Relaxed structures: In0.5625Al0.4375As/In0.8125Ga0.1875As0.4375Sb0.5625 on InAs(110)

Each layer is strained to the substrate's lattice, and an alloy is one quasirandom cell.

Bulk In0.8125Ga0.1875As0.4375Sb0.5625, strained in its (110) plane (7 As, 3 Ga, 13 In and 9 Sb atoms), relaxed in r2SCAN+rVV10:
32
Lattice="8.6069 0 0 0 12.172 0 0 0 9.0224" pbc="T T T"
In 8.543 0.006 1.127
As 6.514 4.39 1.054
In 4.461 5.984 1.105
Sb 2.124 4.537 1.163
In 8.472 6.11 1.207
As 6.492 10.523 1.159
As 2.118 10.727 1.166
In 4.363 12.072 1.21
As 4.346 1.456 3.325
In 6.468 2.98 3.286
Sb 4.406 7.657 3.324
As 8.476 7.68 3.313
In 2.043 9.161 3.276
Ga 6.543 9.164 3.27
As 8.572 1.439 3.351
In 2.149 2.876 3.368
In 4.392 0.081 5.542
In 8.535 6.255 5.527
Sb 2.112 4.555 5.593
Sb 6.491 10.485 5.614
Sb 2.119 10.709 5.618
In 8.513 0.178 5.668
Sb 6.496 4.397 5.721
In 4.367 6.144 5.659
Sb 4.406 1.523 7.938
In 2.033 2.996 7.898
Sb 8.523 7.683 7.933
As 8.475 1.522 7.954
Ga 6.554 3.035 8.01
Sb 4.405 7.699 7.955
In 2.153 9.289 8.013
Ga 6.475 9.265 8.012

A superlattice of the two layers (14 Al, 46 As, 6 Ga, 44 In and 18 Sb atoms), relaxed in r2SCAN:
128
Lattice="8.6069 0 0 0 12.172 0 0 0 34.403" pbc="T T T"
As 6.464 10.581 0.933
In 8.546 0.044 0.984
As 6.37 4.443 1.098
As 2.248 4.617 1.074
In 8.568 5.972 1.075
As 2.132 10.735 1.062
In 4.349 12.138 1.065
Al 4.35 5.937 1.152
As 8.503 1.644 3.087
Al 6.417 3.007 3.141
As 0.007 7.604 3.127
In 2.213 9.067 3.105
In 6.412 9.057 3.111
As 4.433 1.495 3.219
In 2.212 3 3.158
As 4.318 7.396 3.16
As 2.275 10.772 5.142
Al 4.342 0.02 5.204
In 8.581 0.012 5.17
As 6.356 4.484 5.158
Al 4.343 6.001 5.216
In 8.58 5.993 5.195
As 2.261 4.593 5.275
As 6.343 10.66 5.253
As 4.311 1.616 7.119
As 0.007 1.75 7.185
Al 2.204 3.05 7.191
Al 6.417 3.036 7.184
As 4.427 7.509 7.206
As 8.503 7.703 7.194
In 2.207 9.073 7.176
Al 6.417 9.08 7.183
As 2.264 4.575 9.134
In 4.34 0.005 9.226
In 8.568 0.027 9.209
As 6.347 4.461 9.237
Al 4.341 5.992 9.196
In 8.576 6 9.221
As 6.448 10.562 9.158
As 2.156 10.684 9.252
As 8.502 1.656 11.293
In 2.208 3.037 11.293
Al 6.412 3.034 11.298
As 4.309 7.378 11.261
As 0.016 7.574 11.335
In 6.411 9.043 11.335
In 2.217 9.062 11.323
As 4.426 1.515 11.396
As 6.355 4.477 13.333
Al 4.343 6.001 13.328
As 2.269 10.797 13.331
Al 4.349 0.027 13.381
In 8.571 0.007 13.361
As 2.264 4.576 13.446
In 8.579 5.984 13.419
As 6.347 10.677 13.453
As 4.433 7.631 15.213
As 4.332 1.564 15.333
Al 2.188 2.93 15.29
Al 6.433 3.001 15.335
As 8.592 1.678 15.403
As 8.491 7.756 15.381
In 2.195 9.115 15.369
Al 6.425 9.139 15.397
As 6.472 4.442 17.348
In 4.423 6.065 17.338
Sb 2.132 4.51 17.39
In 8.482 6.148 17.461
As 6.464 10.524 17.483
As 2.139 10.676 17.48
In 4.34 12.13 17.47
In 8.568 12.166 17.474
As 4.336 1.485 19.609
In 6.463 3.016 19.576
Sb 4.403 7.667 19.619
As 8.475 7.685 19.609
In 2.043 9.176 19.628
Ga 6.538 9.187 19.597
As 8.568 1.457 19.678
In 2.14 2.919 19.661
In 4.392 0.101 21.824
In 8.522 6.268 21.821
Sb 2.103 4.571 21.904
Sb 6.488 10.499 21.936
Sb 2.114 10.737 21.949
In 8.504 0.204 21.996
Sb 6.496 4.4 22.032
In 4.369 6.147 21.955
Sb 4.404 1.54 24.225
In 2.03 3.013 24.21
Sb 8.517 7.693 24.227
As 8.47 1.543 24.28
Ga 6.547 3.052 24.333
Sb 4.4 7.694 24.269
In 2.151 9.294 24.328
Ga 6.464 9.269 24.326
As 6.504 4.406 26.404
In 8.541 0.015 26.466
Sb 2.12 4.534 26.515
In 4.449 6.001 26.47
In 8.472 6.118 26.521
As 6.479 10.544 26.482
As 2.115 10.735 26.498
In 4.351 12.092 26.519
As 4.342 1.46 28.644
In 6.464 2.986 28.636
As 8.469 7.709 28.609
In 2.043 9.177 28.61
Ga 6.537 9.193 28.592
As 8.565 1.437 28.697
In 2.144 2.875 28.73
Sb 4.407 7.674 28.7
In 8.524 6.276 30.805
In 4.382 0.081 30.856
Sb 2.102 4.586 30.933
Sb 6.489 10.485 30.949
In 8.514 0.204 31.031
In 4.361 6.161 31.047
Sb 2.111 10.705 30.964
Sb 6.494 4.419 31.064
Sb 4.384 1.594 33.206
Sb 8.525 7.641 33.234
As 8.495 1.641 33.273
In 2.059 3.135 33.313
In 2.172 9.239 33.33
Ga 6.436 9.193 33.301
Ga 6.518 3.103 33.392
Sb 4.388 7.573 33.449
